Relaxed structures: Fd-3m Si(111) on I41/amd ZrSiO4(100)

6 cells of Si(111) on 2 of ZrSiO4(100), with [1-21] along [010]; the film is strained by +4.0% and −0.7% in the plane and −0.6% along its normal. The learned potential PET-MAD placed the film on the substrate, for up to three pairs of terminations. DFT then relaxed up to 6 Å on each side of the interface, with the rest of the substrate held and the rest of the film rigid, and the same atoms of each slab alone.

The interface (H6O96Si120Zr24), relaxed in r2SCAN+rVV10:
246
Lattice="0 6.6055 0 -11.9793 0 0 0 0 57.6" pbc="T T F"
O -7.23 3.301 6.508
O -1.24 3.301 6.508
O -6.248 6.604 6.506
O -0.259 6.604 6.506
O -10.873 4.492 7.55
O -4.884 4.492 7.55
O -8.594 5.413 7.549
O -2.605 5.413 7.549
O -8.592 1.187 7.552
O -2.603 1.187 7.552
O -10.872 2.111 7.551
O -4.883 2.111 7.551
Si -6.021 3.301 7.566
Si -0.032 3.301 7.566
Si -7.455 6.603 7.566
Si -1.465 6.603 7.566
Zr -8.914 3.301 7.727
Zr -2.924 3.301 7.727
Zr -10.554 6.603 7.726
Zr -4.564 6.603 7.726
O -6.999 3.302 8.914
O -1.009 3.302 8.914
O -6.476 6.604 8.913
O -0.487 6.604 8.913
O -9.387 3.302 9.764
O -3.398 3.302 9.764
O -10.081 6.604 9.764
O -4.091 6.604 9.764
Zr -6.009 0 10.977
Zr -0.019 0 10.977
O -7.924 1.22 10.984
O -1.935 1.22 10.984
O -11.543 2.082 10.985
O -5.554 2.082 10.985
Si -10.474 3.302 10.981
Zr -7.467 3.303 10.977
Si -4.484 3.302 10.981
Zr -1.478 3.303 10.977
O -11.543 4.522 10.985
O -5.553 4.522 10.985
O -7.923 5.385 10.985
O -1.933 5.385 10.985
Si -8.993 6.604 10.98
Si -3.003 6.604 10.98
O -10.058 0 12.199
O -4.068 0 12.199
O -9.409 3.303 12.199
O -3.419 3.303 12.199
O -6.414 0 13.066
O -0.424 0 13.066
O -7.063 3.303 13.066
O -1.073 3.303 13.066
Zr -10.482 0 14.284
Si -7.487 0 14.284
Zr -4.492 0 14.284
Si -1.497 0 14.284
O -8.56 1.218 14.284
O -2.571 1.218 14.284
O -10.906 2.085 14.284
O -4.917 2.085 14.284
Zr -8.985 3.303 14.284
Si -5.99 3.303 14.284
Zr -2.995 3.303 14.284
Si 0 3.303 14.284
O -10.906 4.521 14.284
O -4.917 4.521 14.284
O -8.56 5.387 14.284
O -2.571 5.387 14.284
O -6.414 0 15.502
O -0.424 0 15.502
O -7.063 3.303 15.502
O -1.073 3.303 15.502
O -10.058 0 16.368
O -4.068 0 16.368
O -9.409 3.303 16.368
O -3.419 3.303 16.368
Si -8.985 0 17.587
Zr -5.99 0 17.587
Si -2.995 0 17.587
Zr 0 0 17.587
O -7.911 1.218 17.587
O -1.922 1.218 17.587
O -11.555 2.085 17.587
O -5.565 2.085 17.587
Si -10.482 3.303 17.587
Zr -7.487 3.303 17.587
Si -4.492 3.303 17.587
Zr -1.497 3.303 17.587
O -11.555 4.521 17.587
O -5.565 4.521 17.587
O -7.911 5.387 17.587
O -1.922 5.387 17.587
O -10.058 0 18.805
O -4.068 0 18.805
O -9.409 3.303 18.805
O -3.419 3.303 18.805
O -6.414 0 19.671
O -0.424 0 19.671
O -7.063 3.303 19.671
O -1.073 3.303 19.671
Zr -10.492 -0.001 20.916
O -8.566 1.214 20.908
O -2.575 1.216 20.883
O -10.897 2.087 20.904
O -4.914 2.084 20.884
Si -11.973 3.301 20.877
Zr -8.975 3.302 20.916
Si -5.986 3.302 20.888
Zr -3.003 3.301 20.887
O -10.9 4.517 20.908
O -4.912 4.519 20.883
O -8.569 5.39 20.904
O -2.573 5.386 20.884
Si -7.493 6.604 20.877
Zr -4.484 6.604 20.887
Si -1.501 6.605 20.888
O -0.436 0.004 22.106
O -7.051 3.307 22.106
O -1.083 3.294 22.077
O -6.404 6.596 22.077
O -4.066 0.003 22.991
O -3.421 3.306 22.991
O -10.066 0.001 23.057
O -9.4 3.304 23.057
Zr -5.979 0.007 24.121
O -7.845 1.239 24.13
Zr -1.508 3.31 24.121
O -11.621 4.542 24.13
Si -8.911 0.02 24.185
Si -3.024 0.005 24.24
Zr -0.04 0.007 24.236
O -1.965 1.227 24.226
O -11.603 2.084 24.164
O -5.51 2.081 24.192
Si -10.555 3.323 24.185
Zr -7.447 3.31 24.236
Si -4.463 3.307 24.24
O -5.522 4.53 24.226
O -7.863 5.387 24.164
O -1.976 5.384 24.192
O -4.181 0.023 25.422
O -3.305 3.325 25.422
O -9.739 0.084 25.568
O -9.726 3.386 25.568
Si -6.801 3.247 26.958
Si -0.685 6.549 26.958
Si -8.975 0.022 27.181
Si -10.491 3.325 27.181
Si -2.857 3.3 27.153
Si -4.629 6.603 27.152
Si -0.703 2.255 27.536
Si -6.784 5.559 27.536
Si -4.847 2.236 27.859
Si -2.639 5.538 27.86
Si -8.641 2.199 27.996
Si -10.825 5.501 27.997
Si -0.739 2.244 30.014
Si -6.747 5.55 30.014
Si -4.752 2.221 30.196
Si -2.734 5.522 30.197
Si -8.717 2.198 30.299
Si -10.749 5.499 30.299
Si -6.719 1.118 30.935
Si -10.754 1.163 30.918
Si -2.726 1.173 30.884
Si -0.767 4.418 30.935
Si -8.71 4.468 30.918
Si -4.762 4.477 30.884
Si -10.731 1.167 33.269
Si -6.738 1.167 33.269
Si -2.745 1.167 33.269
Si -8.735 4.469 33.269
Si -4.742 4.469 33.269
Si -0.748 4.469 33.269
Si -8.735 0.091 34.03
Si -4.742 0.091 34.03
Si -0.749 0.091 34.03
Si -10.731 3.394 34.03
Si -6.738 3.394 34.03
Si -2.745 3.394 34.03
Si -8.735 0.066 36.384
Si -4.742 0.066 36.384
Si -0.748 0.066 36.384
Si -10.731 3.368 36.384
Si -6.738 3.368 36.384
Si -2.745 3.368 36.384
Si -8.735 2.293 37.146
Si -4.742 2.293 37.146
Si -0.749 2.293 37.146
Si -10.731 5.596 37.146
Si -6.738 5.596 37.146
Si -2.745 5.596 37.146
Si -8.735 2.268 39.5
Si -4.742 2.268 39.5
Si -0.748 2.268 39.5
Si -10.731 5.57 39.5
Si -6.738 5.57 39.5
Si -2.745 5.57 39.5
Si -10.731 1.192 40.261
Si -6.738 1.192 40.261
Si -2.745 1.192 40.261
Si -8.735 4.495 40.261
Si -4.742 4.495 40.261
Si -0.749 4.495 40.261
Si -10.731 1.167 42.615
Si -6.738 1.167 42.615
Si -2.745 1.167 42.615
Si -8.735 4.469 42.615
Si -4.742 4.469 42.615
Si -0.748 4.469 42.615
Si -8.735 0.091 43.377
Si -4.742 0.091 43.377
Si -0.749 0.091 43.377
Si -10.731 3.394 43.377
Si -6.738 3.394 43.377
Si -2.745 3.394 43.377
Si -8.729 0.112 45.726
Si -4.736 0.112 45.726
Si -0.743 0.112 45.726
Si -10.726 3.414 45.726
Si -6.732 3.414 45.726
Si -2.739 3.414 45.726
Si -8.729 2.346 46.483
Si -4.736 2.346 46.483
Si -0.743 2.346 46.483
Si -10.726 5.648 46.483
Si -6.733 5.648 46.483
Si -2.74 5.648 46.483
Si -8.727 2.35 48.835
Si -4.734 2.35 48.835
Si -0.741 2.35 48.835
Si -10.724 5.653 48.835
Si -6.731 5.653 48.835
Si -2.738 5.653 48.835
Si -10.723 1.282 49.565
Si -6.73 1.282 49.565
Si -2.737 1.282 49.565
Si -8.727 4.585 49.565
Si -4.734 4.585 49.565
Si -0.741 4.585 49.565
H -10.722 1.297 51.06
H -6.729 1.297 51.06
H -2.736 1.297 51.06
H -8.725 4.6 51.06
H -4.732 4.6 51.06
H -0.739 4.6 51.06

The strained slab of Fd-3m Si(111) alone (H6Si96), relaxed in r2SCAN+rVV10:
102
Lattice="0 6.6055 0 -11.9793 0 0 0 0 38.4" pbc="T T F"
Si -10.734 3.264 7.28
Si -6.741 3.263 7.279
Si -2.748 3.263 7.28
Si -8.737 6.565 7.283
Si -4.744 6.566 7.281
Si -0.752 6.566 7.279
Si -8.738 2.193 7.855
Si -4.745 2.194 7.855
Si -0.751 2.193 7.854
Si -10.735 5.496 7.854
Si -6.74 5.495 7.857
Si -2.748 5.495 7.854
Si -8.732 2.231 10.237
Si -4.738 2.231 10.237
Si -0.745 2.232 10.236
Si -10.729 5.534 10.236
Si -6.735 5.534 10.239
Si -2.741 5.534 10.236
Si -10.729 1.16 10.987
Si -6.735 1.161 10.987
Si -2.741 1.16 10.987
Si -8.732 4.463 10.987
Si -4.737 4.463 10.987
Si -0.745 4.463 10.987
Si -10.727 1.163 13.352
Si -6.734 1.163 13.352
Si -2.74 1.163 13.352
Si -8.73 4.466 13.352
Si -4.737 4.466 13.352
Si -0.744 4.466 13.352
Si -8.73 0.088 14.113
Si -4.737 0.088 14.113
Si -0.744 0.088 14.113
Si -10.727 3.391 14.113
Si -6.734 3.391 14.113
Si -2.741 3.391 14.113
Si -8.73 0.062 16.467
Si -4.737 0.062 16.467
Si -0.744 0.062 16.467
Si -10.727 3.365 16.467
Si -6.734 3.365 16.467
Si -2.74 3.365 16.467
Si -8.73 2.29 17.229
Si -4.737 2.29 17.229
Si -0.744 2.29 17.229
Si -10.727 5.593 17.229
Si -6.734 5.593 17.229
Si -2.741 5.593 17.229
Si -8.73 2.264 19.582
Si -4.737 2.264 19.582
Si -0.744 2.264 19.582
Si -10.727 5.567 19.582
Si -6.734 5.567 19.582
Si -2.74 5.567 19.582
Si -10.727 1.189 20.344
Si -6.734 1.189 20.344
Si -2.741 1.189 20.344
Si -8.73 4.492 20.344
Si -4.737 4.492 20.344
Si -0.744 4.492 20.344
Si -10.727 1.163 22.698
Si -6.734 1.163 22.698
Si -2.74 1.163 22.698
Si -8.73 4.466 22.698
Si -4.737 4.466 22.698
Si -0.744 4.466 22.698
Si -8.73 0.088 23.459
Si -4.737 0.088 23.459
Si -0.744 0.088 23.459
Si -10.727 3.391 23.459
Si -6.734 3.391 23.459
Si -2.741 3.391 23.459
Si -8.725 0.108 25.809
Si -4.731 0.108 25.809
Si -0.738 0.108 25.809
Si -10.721 3.411 25.809
Si -6.728 3.411 25.809
Si -2.735 3.411 25.809
Si -8.725 2.342 26.566
Si -4.732 2.342 26.566
Si -0.739 2.342 26.566
Si -10.721 5.645 26.566
Si -6.728 5.645 26.566
Si -2.735 5.645 26.566
Si -8.723 2.347 28.918
Si -4.73 2.347 28.918
Si -0.737 2.347 28.918
Si -10.719 5.649 28.918
Si -6.726 5.649 28.918
Si -2.733 5.649 28.918
Si -10.719 1.278 29.648
Si -6.726 1.278 29.648
Si -2.733 1.278 29.648
Si -8.722 4.581 29.648
Si -4.729 4.581 29.648
Si -0.736 4.581 29.648
H -10.717 1.294 31.143
H -6.724 1.294 31.143
H -2.731 1.294 31.143
H -8.721 4.597 31.143
H -4.728 4.597 31.143
H -0.735 4.597 31.143
